Relaxed structures from a DFT study of CH3C(CH2)OH adsorbed on Rh(111)

They can include metastable forms and reference structures, such as a clean host or a free molecule. Learned potentials proposed many of the starting structures, and made any amorphous part.

A slab (C3H6ORh64), relaxed in rev-vdW-DF2 with the first 32 atoms held:
74
Lattice="10.7803 0 0 -5.3901 9.336 0 0 0 25" pbc="T T F"
Rh 0 1.556 6
Rh 2.695 1.556 6
Rh 5.39 1.556 6
Rh 8.085 1.556 6
Rh -1.347 3.89 6
Rh 1.347 3.89 6
Rh 4.043 3.89 6
Rh 6.738 3.89 6
Rh -2.695 6.224 6
Rh 0 6.224 6
Rh 2.695 6.224 6
Rh 5.39 6.224 6
Rh -4.043 8.558 6
Rh -1.348 8.558 6
Rh 1.348 8.558 6
Rh 4.043 8.558 6
Rh 1.347 0.778 8.2
Rh 4.043 0.778 8.2
Rh 6.738 0.778 8.2
Rh 9.433 0.778 8.2
Rh 0 3.112 8.2
Rh 2.695 3.112 8.2
Rh 5.39 3.112 8.2
Rh 8.085 3.112 8.2
Rh -1.347 5.446 8.2
Rh 1.347 5.446 8.2
Rh 4.043 5.446 8.2
Rh 6.738 5.446 8.2
Rh -2.695 7.78 8.2
Rh 0 7.78 8.2
Rh 2.695 7.78 8.2
Rh 5.39 7.78 8.2
Rh 0 0.004 10.361
Rh 2.693 0.014 10.379
Rh 5.379 0.008 10.368
Rh 8.078 0.004 10.364
Rh -1.346 2.334 10.366
Rh 1.358 2.329 10.389
Rh 4.02 2.327 10.39
Rh 6.712 2.329 10.389
Rh -0.003 4.664 10.362
Rh 2.69 4.667 10.358
Rh 5.38 4.665 10.364
Rh 8.079 4.668 10.359
Rh -4.045 7.013 10.366
Rh -1.355 7.004 10.352
Rh 1.341 7.005 10.359
Rh 4.037 7.007 10.363
Rh -0.024 1.565 12.528
Rh 8.087 1.56 12.53
Rh -1.359 3.899 12.53
Rh 1.327 3.911 12.524
Rh 4.037 3.93 12.514
Rh 6.741 3.905 12.525
Rh -2.701 6.225 12.528
Rh -0.008 6.226 12.53
Rh 2.684 6.239 12.523
Rh 5.386 6.236 12.529
Rh -4.058 8.55 12.522
Rh -1.343 8.526 12.506
Rh 1.346 8.554 12.529
Rh 4.03 8.563 12.532
Rh 5.4 1.567 12.57
Rh 2.681 1.559 12.781
H 4.742 0.369 14.746
C 2.319 0.931 14.81
C 3.417 1.831 14.805
O 4.741 1.349 14.878
H 4.079 3.893 14.946
H -2.899 9.199 14.98
H 1.362 1.304 15.184
H 2.344 3.627 15.315
C 3.351 3.201 15.413
H 3.617 3.131 16.483

A slab (C3H6ORh64), relaxed in rev-vdW-DF2 with the first 32 atoms held:
74
Lattice="10.7803 0 0 -5.3901 9.336 0 0 0 25" pbc="T T F"
Rh 0 1.556 6
Rh 2.695 1.556 6
Rh 5.39 1.556 6
Rh 8.085 1.556 6
Rh -1.347 3.89 6
Rh 1.347 3.89 6
Rh 4.043 3.89 6
Rh 6.738 3.89 6
Rh -2.695 6.224 6
Rh 0 6.224 6
Rh 2.695 6.224 6
Rh 5.39 6.224 6
Rh -4.043 8.558 6
Rh -1.348 8.558 6
Rh 1.348 8.558 6
Rh 4.043 8.558 6
Rh 1.347 0.778 8.2
Rh 4.043 0.778 8.2
Rh 6.738 0.778 8.2
Rh 9.433 0.778 8.2
Rh 0 3.112 8.2
Rh 2.695 3.112 8.2
Rh 5.39 3.112 8.2
Rh 8.085 3.112 8.2
Rh -1.347 5.446 8.2
Rh 1.347 5.446 8.2
Rh 4.043 5.446 8.2
Rh 6.738 5.446 8.2
Rh -2.695 7.78 8.2
Rh 0 7.78 8.2
Rh 2.695 7.78 8.2
Rh 5.39 7.78 8.2
Rh 2.695 0.003 10.363
Rh 5.384 0.007 10.366
Rh 8.075 0.005 10.368
Rh 10.775 0.003 10.36
Rh 1.361 2.331 10.369
Rh 4.042 2.334 10.365
Rh 6.707 2.322 10.4
Rh 9.425 2.338 10.355
Rh -0.003 4.675 10.36
Rh 2.693 4.67 10.364
Rh 5.388 4.666 10.366
Rh 8.077 4.668 10.364
Rh -1.35 7.02 10.385
Rh 1.343 7.024 10.391
Rh 4.038 7.006 10.364
Rh 6.734 7.006 10.364
Rh -0.003 1.562 12.528
Rh 2.658 1.582 12.531
Rh 8.119 1.579 12.512
Rh -1.349 3.893 12.529
Rh 1.34 3.897 12.53
Rh 4.044 3.906 12.528
Rh 6.735 3.906 12.532
Rh -2.703 6.218 12.532
Rh -0.003 6.205 12.527
Rh 2.7 6.211 12.531
Rh 5.385 6.227 12.531
Rh -4.076 8.557 12.526
Rh 4.05 8.561 12.529
Rh -1.383 8.528 12.558
Rh 1.369 8.536 12.563
Rh 5.418 1.547 12.689
C 4.335 0.629 14.403
H -1.269 8.868 14.561
C 5.7 1.007 14.692
H 3.545 1.248 14.848
O 1.167 9.204 14.791
H 7.483 0.184 14.899
H 7.076 2.475 15.475
H 5.366 2.953 15.537
C 6.055 2.105 15.655
H 5.989 1.728 16.692

A slab (C3H6ORh64), relaxed in rev-vdW-DF2 with the first 32 atoms held:
74
Lattice="10.7803 0 0 -5.3901 9.336 0 0 0 25" pbc="T T F"
Rh 0 1.556 6
Rh 2.695 1.556 6
Rh 5.39 1.556 6
Rh 8.085 1.556 6
Rh -1.347 3.89 6
Rh 1.347 3.89 6
Rh 4.043 3.89 6
Rh 6.738 3.89 6
Rh -2.695 6.224 6
Rh 0 6.224 6
Rh 2.695 6.224 6
Rh 5.39 6.224 6
Rh -4.043 8.558 6
Rh -1.348 8.558 6
Rh 1.348 8.558 6
Rh 4.043 8.558 6
Rh 1.347 0.778 8.2
Rh 4.043 0.778 8.2
Rh 6.738 0.778 8.2
Rh 9.433 0.778 8.2
Rh 0 3.112 8.2
Rh 2.695 3.112 8.2
Rh 5.39 3.112 8.2
Rh 8.085 3.112 8.2
Rh -1.347 5.446 8.2
Rh 1.347 5.446 8.2
Rh 4.043 5.446 8.2
Rh 6.738 5.446 8.2
Rh -2.695 7.78 8.2
Rh 0 7.78 8.2
Rh 2.695 7.78 8.2
Rh 5.39 7.78 8.2
Rh 2.688 0.002 10.364
Rh 5.383 0.005 10.364
Rh 8.075 0.011 10.366
Rh 10.771 0.004 10.364
Rh -1.356 2.349 10.37
Rh 1.339 2.339 10.363
Rh 4.041 2.34 10.366
Rh 6.737 2.345 10.368
Rh -0.017 4.667 10.374
Rh 2.688 4.67 10.369
Rh 5.399 4.665 10.375
Rh 8.078 4.662 10.38
Rh -1.374 6.989 10.399
Rh 1.331 6.999 10.364
Rh 4.035 7 10.354
Rh 6.734 6.996 10.372
Rh 0.002 1.546 12.528
Rh 8.075 1.534 12.52
Rh 2.691 1.56 12.529
Rh 5.382 1.573 12.53
Rh 1.347 3.89 12.53
Rh 4.034 3.894 12.532
Rh 0.004 6.229 12.528
Rh 2.683 6.23 12.53
Rh 5.343 6.244 12.515
Rh -4.06 8.579 12.527
Rh -1.344 8.581 12.531
Rh 1.335 8.558 12.531
Rh 4.025 8.558 12.529
Rh -1.342 3.858 12.616
Rh -2.704 6.257 12.575
Rh 6.737 3.919 12.665
C -2.037 3.697 14.6
C 7.41 4.332 14.623
O -3.149 5.768 14.723
H 6.757 6.209 14.826
H 8.717 2.651 14.938
H -1.256 4.27 15.128
H 6.233 2.783 15.547
H 5.417 4.361 15.499
C 6.39 3.866 15.64
H 6.762 4.083 16.659

A slab (C3H6ORh64), relaxed in rev-vdW-DF2 with the first 32 atoms held:
74
Lattice="10.7803 0 0 -5.3901 9.336 0 0 0 25" pbc="T T F"
Rh 0 1.556 6
Rh 2.695 1.556 6
Rh 5.39 1.556 6
Rh 8.085 1.556 6
Rh -1.347 3.89 6
Rh 1.347 3.89 6
Rh 4.043 3.89 6
Rh 6.738 3.89 6
Rh -2.695 6.224 6
Rh 0 6.224 6
Rh 2.695 6.224 6
Rh 5.39 6.224 6
Rh -4.043 8.558 6
Rh -1.348 8.558 6
Rh 1.348 8.558 6
Rh 4.043 8.558 6
Rh 1.347 0.778 8.2
Rh 4.043 0.778 8.2
Rh 6.738 0.778 8.2
Rh 9.433 0.778 8.2
Rh 0 3.112 8.2
Rh 2.695 3.112 8.2
Rh 5.39 3.112 8.2
Rh 8.085 3.112 8.2
Rh -1.347 5.446 8.2
Rh 1.347 5.446 8.2
Rh 4.043 5.446 8.2
Rh 6.738 5.446 8.2
Rh -2.695 7.78 8.2
Rh 0 7.78 8.2
Rh 2.695 7.78 8.2
Rh 5.39 7.78 8.2
Rh -0.002 0.014 10.378
Rh 2.684 0.008 10.367
Rh 5.383 0.004 10.364
Rh 8.085 0.004 10.361
Rh -1.336 2.329 10.39
Rh 1.325 2.327 10.39
Rh 4.017 2.329 10.389
Rh 6.739 2.334 10.366
Rh -0.005 4.667 10.358
Rh 2.685 4.665 10.364
Rh 5.385 4.667 10.359
Rh 8.083 4.663 10.362
Rh -1.354 7.005 10.359
Rh 1.342 7.007 10.363
Rh 4.04 7.013 10.366
Rh 6.731 7.003 10.353
Rh 5.392 1.56 12.53
Rh 8.062 1.565 12.529
Rh -1.368 3.91 12.525
Rh 1.342 3.93 12.515
Rh 4.046 3.905 12.525
Rh 6.726 3.898 12.53
Rh -2.703 6.225 12.53
Rh -0.011 6.238 12.523
Rh 2.691 6.236 12.529
Rh 5.385 6.225 12.528
Rh -4.038 8.525 12.505
Rh 4.028 8.55 12.522
Rh -1.348 8.553 12.529
Rh 1.335 8.563 12.532
Rh 2.706 1.567 12.569
Rh -0.013 1.558 12.782
H 2.057 0.362 14.741
C -0.366 0.922 14.81
C 0.73 1.824 14.804
O 2.056 1.342 14.871
H 1.387 3.889 14.942
H 5.199 9.189 14.976
H 9.458 1.292 15.19
H -0.344 3.615 15.324
C 0.665 3.193 15.414
H 0.94 3.121 16.482

A slab (C3H6ORh64), relaxed in rev-vdW-DF2 with the first 32 atoms held:
74
Lattice="10.7803 0 0 -5.3901 9.336 0 0 0 25" pbc="T T F"
Rh 0 1.556 6
Rh 2.695 1.556 6
Rh 5.39 1.556 6
Rh 8.085 1.556 6
Rh -1.347 3.89 6
Rh 1.347 3.89 6
Rh 4.043 3.89 6
Rh 6.738 3.89 6
Rh -2.695 6.224 6
Rh 0 6.224 6
Rh 2.695 6.224 6
Rh 5.39 6.224 6
Rh -4.043 8.558 6
Rh -1.348 8.558 6
Rh 1.348 8.558 6
Rh 4.043 8.558 6
Rh 1.347 0.778 8.2
Rh 4.043 0.778 8.2
Rh 6.738 0.778 8.2
Rh 9.433 0.778 8.2
Rh 0 3.112 8.2
Rh 2.695 3.112 8.2
Rh 5.39 3.112 8.2
Rh 8.085 3.112 8.2
Rh -1.347 5.446 8.2
Rh 1.347 5.446 8.2
Rh 4.043 5.446 8.2
Rh 6.738 5.446 8.2
Rh -2.695 7.78 8.2
Rh 0 7.78 8.2
Rh 2.695 7.78 8.2
Rh 5.39 7.78 8.2
Rh 10.778 -0.001 10.358
Rh 1.343 2.337 10.359
Rh 4.04 2.336 10.353
Rh 6.729 2.345 10.366
Rh 9.427 2.339 10.364
Rh -0.005 4.673 10.364
Rh 2.696 4.675 10.369
Rh 5.383 4.683 10.377
Rh 8.074 4.673 10.36
Rh -1.359 7.003 10.366
Rh 1.361 6.997 10.386
Rh 4.053 6.997 10.388
Rh 6.714 6.996 10.391
Rh -2.702 9.333 10.363
Rh -0.004 9.334 10.358
Rh 2.695 9.333 10.364
Rh -0.005 1.57 12.525
Rh 2.686 1.557 12.533
Rh 5.379 1.556 12.527
Rh 8.074 1.569 12.526
Rh -1.351 3.896 12.532
Rh 1.334 3.887 12.527
Rh 4.025 3.861 12.505
Rh 6.739 3.88 12.526
Rh -2.688 6.233 12.528
Rh -0.018 6.228 12.531
Rh -4.044 8.575 12.522
Rh -1.354 8.566 12.529
Rh 1.328 8.576 12.529
Rh 4.027 8.598 12.516
Rh 2.669 6.235 12.565
Rh 5.388 6.229 12.787
H 3.321 5.04 14.752
C 5.747 5.59 14.811
C 4.652 6.495 14.814
O 3.328 6.019 14.894
H 5.568 4.522 14.981
H 4.005 8.561 14.96
H 6.707 5.956 15.184
H 5.738 8.283 15.322
C 4.729 7.864 15.424
H 4.467 7.793 16.495
